Relaxed structures: Fd-3m MgCu2(110) on Cmcm NiB(110)

1 cell of MgCu2(110) on 3 of NiB(110), with [1-10] along [1-12]; the film is strained by +4.4% and −1.9% in the plane and −0.6% along its normal. The learned potential PET-MAD placed the film on the substrate, for up to three pairs of terminations. DFT then relaxed up to 6 Å on each side of the interface, with the rest of the substrate held and the rest of the film rigid, and the same atoms of each slab alone.

The interface (24 B, 20 Cu, 10 Mg and 24 Ni atoms), relaxed in r2SCAN+rVV10:
78
Lattice="2.959 3.9307 0 -5.918 3.9307 0 0 0 34.56" pbc="T T F"
Ni -3.702 2.685 6.654
Ni -0.743 2.685 6.654
Ni -3.702 6.616 6.654
B -0.742 0.739 7.127
B -3.701 4.669 7.127
B -0.742 4.669 7.127
B -5.182 3.724 7.372
B -2.223 3.725 7.372
B 0.736 3.724 7.372
Ni -2.221 1.681 8.301
Ni 0.738 1.681 8.301
Ni -2.221 5.612 8.301
Ni -3.7 3.68 9.106
Ni -0.741 3.68 9.106
Ni 2.218 3.68 9.106
B -0.742 1.727 9.835
B -3.701 5.658 9.835
B -0.742 5.658 9.835
B -5.181 4.712 10.204
B -2.222 4.712 10.204
B 0.737 4.712 10.204
Ni -2.219 2.776 10.966
Ni 0.74 2.776 10.966
Ni -2.219 6.707 10.966
Ni -0.739 0.779 11.753
Ni -3.699 4.708 11.761
Ni -0.736 4.711 11.755
B -3.699 2.778 12.532
B -0.738 2.774 12.53
B -3.697 6.707 12.532
B -2.216 1.84 12.891
B 0.742 1.837 12.901
B -2.218 5.769 12.9
Ni -5.192 3.843 13.66
Ni -2.213 3.839 13.655
Ni 0.742 3.83 13.66
Ni -0.755 1.844 14.447
Ni -3.692 5.772 14.446
Ni -0.716 5.781 14.446
B -0.736 3.808 15.241
B -3.702 3.836 15.316
B 2.232 3.808 15.266
B -2.284 2.832 15.595
B 0.743 2.842 15.623
B -2.152 6.79 15.594
Ni -2.183 4.804 16.177
Ni -5.196 4.845 16.259
Ni 0.731 4.775 16.259
Cu -0.961 2.818 17.139
Cu -3.479 6.652 17.13
Mg -3.71 4.231 18.36
Cu -0.75 0.788 18.468
Mg -0.722 5.15 18.476
Cu 0.744 2.727 18.755
Cu -1.546 2.736 19.609
Cu -2.893 6.649 19.597
Cu -3.698 2.726 20.821
Mg 0.745 1.201 20.887
Mg 0.767 4.226 20.908
Cu -2.223 4.686 20.851
Cu -1.486 2.721 22.073
Cu -2.947 6.641 22.071
Cu -0.734 0.75 23.289
Cu 0.747 2.714 23.291
Mg -3.682 4.202 23.29
Mg -0.745 5.159 23.29
Cu -1.471 2.72 24.514
Cu -2.954 6.641 24.512
Mg 0.704 1.229 25.621
Mg 0.787 4.199 25.622
Cu -3.693 2.714 25.685
Cu -2.215 4.681 25.701
Cu -1.571 2.752 27.02
Cu -2.863 6.609 27.017
Cu 0.744 2.713 27.853
Cu -0.735 0.751 27.968
Mg -3.772 4.261 27.999
Mg -0.665 5.096 27.999

The strained slab of Fd-3m MgCu2(110) alone (20 Cu and 10 Mg atoms), relaxed in r2SCAN+rVV10:
30
Lattice="2.959 3.9307 0 -5.918 3.9307 0 0 0 24" pbc="T T F"
Cu -1.539 2.825 6.662
Cu -2.883 6.602 6.661
Mg -3.743 4.254 7.69
Mg -0.676 5.172 7.691
Cu -0.73 0.782 7.754
Cu 0.75 2.748 7.774
Cu -1.469 2.749 8.965
Cu -2.946 6.677 8.963
Mg 0.738 1.262 10.177
Cu -3.687 2.748 10.162
Mg 0.764 4.233 10.178
Cu -2.208 4.713 10.171
Cu -1.467 2.751 11.38
Cu -2.95 6.676 11.378
Cu -0.729 0.782 12.604
Cu 0.753 2.746 12.606
Mg -3.676 4.234 12.605
Mg -0.74 5.191 12.605
Cu -1.465 2.752 13.829
Cu -2.949 6.673 13.827
Mg 0.71 1.261 14.936
Mg 0.793 4.231 14.937
Cu -3.688 2.746 14.999
Cu -2.209 4.713 15.016
Cu -1.566 2.784 16.335
Cu -2.857 6.641 16.332
Cu 0.75 2.745 17.168
Cu -0.73 0.783 17.283
Mg -3.767 4.292 17.314
Mg -0.659 5.128 17.314

The interface (24 B, 20 Cu, 10 Mg and 24 Ni atoms), relaxed in r2SCAN+rVV10:
78
Lattice="2.959 3.9307 0 -5.918 3.9307 0 0 0 35.84" pbc="T T F"
Ni -3.702 2.685 7.042
Ni -0.743 2.685 7.042
Ni -3.702 6.616 7.042
B -0.742 0.739 7.515
B -3.701 4.669 7.515
B -0.742 4.669 7.515
B -5.182 3.724 7.76
B -2.223 3.725 7.76
B 0.736 3.724 7.76
Ni -2.221 1.681 8.689
Ni 0.738 1.681 8.689
Ni -2.221 5.612 8.689
Ni -3.7 3.68 9.494
Ni -0.741 3.68 9.494
Ni 2.218 3.68 9.494
B -0.742 1.727 10.223
B -3.701 5.658 10.223
B -0.742 5.658 10.223
B -5.181 4.712 10.592
B -2.222 4.712 10.592
B 0.737 4.712 10.592
Ni -2.219 2.776 11.354
Ni 0.74 2.776 11.354
Ni -2.219 6.707 11.354
Ni -0.741 0.783 12.148
Ni -3.704 4.713 12.142
Ni -0.733 4.711 12.153
B -3.697 2.783 12.906
B -0.737 2.778 12.931
B -3.702 6.714 12.913
B -2.208 1.836 13.294
B 0.737 1.843 13.289
B -2.223 5.774 13.276
Ni -5.186 3.838 14.046
Ni -2.223 3.834 14.041
Ni 0.742 3.831 14.068
Ni -3.71 5.794 14.803
Ni -0.734 5.772 14.776
Ni -0.725 1.812 14.866
B -3.694 3.785 15.625
B -0.749 3.74 15.672
B 2.219 3.824 15.718
B -2.233 2.801 16.004
B -2.224 6.798 15.995
B 0.754 2.838 16.053
Ni -2.213 4.816 16.465
Ni 0.642 4.793 16.643
Ni -5.077 4.823 16.657
Cu -3.704 2.812 17.685
Mg -0.77 2.548 18.047
Mg 2.238 3.147 18.096
Cu -2.235 4.816 18.697
Cu -4.574 4.723 19.18
Cu 0.113 4.922 19.189
Cu 0.728 2.852 20.447
Cu -0.744 0.879 20.512
Mg -2.227 3.271 20.651
Mg -2.201 6.361 20.651
Cu -4.426 4.836 21.693
Cu -0.012 4.798 21.698
Mg -0.73 2.37 22.973
Cu -3.701 2.849 22.972
Mg 2.206 3.327 22.973
Cu -2.219 4.813 22.973
Cu -4.442 4.817 24.172
Cu 0.002 4.812 24.174
Cu -0.739 0.885 25.381
Cu 0.739 2.85 25.377
Mg -2.237 3.328 25.37
Mg -2.206 6.297 25.37
Cu -4.44 4.811 26.578
Cu 0.003 4.82 26.581
Mg -0.778 2.383 27.841
Cu -3.702 2.849 27.803
Mg 2.253 3.313 27.841
Cu -2.22 4.813 27.779
Cu 0.074 4.73 28.894
Cu -4.523 4.899 28.89

The strained slab of Fd-3m MgCu2(110) alone (20 Cu and 10 Mg atoms), relaxed in r2SCAN+rVV10:
30
Lattice="2.959 3.9307 0 -5.918 3.9307 0 0 0 24" pbc="T T F"
Mg -0.831 2.466 6.613
Mg 2.297 3.291 6.613
Cu -3.705 2.879 6.694
Cu -2.226 4.844 6.771
Cu 0.076 4.807 7.64
Cu -4.528 4.882 7.639
Cu -0.745 0.914 8.972
Cu 0.734 2.879 8.957
Mg -2.257 3.357 9.006
Mg -2.192 6.333 9.006
Cu -4.446 4.846 10.152
Cu -0.002 4.844 10.153
Mg -0.734 2.401 11.397
Cu -3.705 2.88 11.396
Mg 2.202 3.358 11.397
Cu -2.223 4.844 11.398
Cu -4.446 4.848 12.597
Cu -0.002 4.844 12.598
Cu -0.742 0.916 13.805
Cu 0.736 2.881 13.801
Mg -2.241 3.359 13.794
Mg -2.209 6.329 13.794
Cu -4.444 4.842 15.003
Cu 0 4.851 15.005
Cu -3.705 2.881 16.227
Cu -2.223 4.844 16.203
Mg -0.781 2.414 16.266
Mg 2.249 3.344 16.265
Cu 0.071 4.761 17.319
Cu -4.527 4.93 17.315

The interface (24 B, 20 Cu, 10 Mg and 24 Ni atoms), relaxed in r2SCAN+rVV10:
78
Lattice="2.959 3.9307 0 -5.918 3.9307 0 0 0 35.84" pbc="T T F"
Ni -3.702 2.685 6.886
Ni -0.743 2.685 6.886
Ni -3.702 6.616 6.886
B -0.742 0.739 7.359
B -3.701 4.669 7.359
B -0.742 4.669 7.359
B -5.182 3.724 7.605
B -2.223 3.725 7.605
B 0.736 3.724 7.605
Ni -2.221 1.681 8.534
Ni 0.738 1.681 8.534
Ni -2.221 5.612 8.534
Ni -3.7 3.68 9.339
Ni -0.741 3.68 9.339
Ni 2.218 3.68 9.339
B -0.742 1.727 10.068
B -3.701 5.658 10.068
B -0.742 5.658 10.068
B -5.181 4.712 10.436
B -2.222 4.712 10.436
B 0.737 4.712 10.436
Ni -2.219 2.776 11.199
Ni 0.74 2.776 11.199
Ni -2.219 6.707 11.199
Ni -0.733 0.775 11.992
Ni -3.7 4.709 11.985
Ni -0.74 4.706 11.971
B -3.703 2.766 12.754
B -0.738 2.769 12.755
B -3.695 6.704 12.772
B -2.222 1.822 13.119
B 0.748 1.827 13.14
B -2.219 5.767 13.119
Ni -5.169 3.835 13.897
Ni -2.224 3.817 13.862
Ni 0.729 3.819 13.87
Ni -0.755 1.813 14.644
Ni -3.634 5.773 14.694
Ni -0.774 5.763 14.661
B -0.769 3.771 15.443
B -3.662 3.799 15.517
B 2.224 3.767 15.592
B -2.274 2.828 15.805
B 0.773 2.808 15.822
B -2.199 6.753 15.914
Ni 0.642 4.741 16.42
Ni -5.109 4.784 16.357
Ni -2.137 4.829 16.55
Cu -0.818 2.49 17.206
Mg -3.567 3.225 18.048
Cu 2.461 3.82 18.156
Cu 1.104 1.843 18.543
Mg -0.411 4.357 18.711
Cu -1.174 1.789 19.54
Cu -2.603 5.755 19.458
Mg -4.814 4.21 20.719
Mg 1.171 3.262 20.833
Cu -1.935 3.77 20.778
Cu -0.424 5.763 20.83
Cu -1.135 1.802 21.972
Cu -2.634 5.731 21.975
Cu 1.076 1.797 23.211
Mg -3.349 3.283 23.211
Cu 2.558 3.761 23.21
Mg -0.413 4.24 23.21
Cu -1.157 1.807 24.393
Cu -2.63 5.73 24.44
Mg 1.112 3.272 25.571
Cu -1.886 3.771 25.621
Mg -4.849 4.231 25.599
Cu -0.417 5.731 25.617
Cu -1.161 1.785 26.779
Cu -2.568 5.699 26.939
Cu 1.058 1.79 27.899
Mg -3.372 3.335 28.026
Cu 2.557 3.745 27.975
Mg -0.319 4.217 28.02
Cu -1.205 1.868 29.08

The strained slab of Fd-3m MgCu2(110) alone (20 Cu and 10 Mg atoms), relaxed in r2SCAN+rVV10:
30
Lattice="2.959 3.9307 0 -5.918 3.9307 0 0 0 25.6" pbc="T T F"
Cu -1.19 1.86 6.9
Mg -3.391 3.351 7.929
Cu 2.56 3.752 8.037
Mg -0.317 4.222 7.959
Cu 1.08 1.803 8.089
Cu -2.554 5.704 9.045
Cu -1.154 1.805 9.185
Mg 1.113 3.282 10.41
Cu -1.888 3.78 10.368
Mg -4.838 4.234 10.382
Cu -0.41 5.743 10.363
Cu -1.144 1.815 11.584
Cu -2.622 5.736 11.564
Cu 1.08 1.809 12.809
Mg -3.346 3.295 12.808
Cu 2.561 3.773 12.807
Mg -0.409 4.252 12.808
Cu -1.153 1.819 13.991
Cu -2.626 5.742 14.037
Mg 1.116 3.284 15.168
Cu -1.883 3.783 15.218
Mg -4.846 4.243 15.196
Cu -0.414 5.743 15.214
Cu -1.157 1.797 16.376
Cu -2.564 5.711 16.536
Cu 1.061 1.802 17.496
Mg -3.369 3.348 17.623
Cu 2.56 3.757 17.572
Mg -0.316 4.229 17.617
Cu -1.202 1.88 18.677
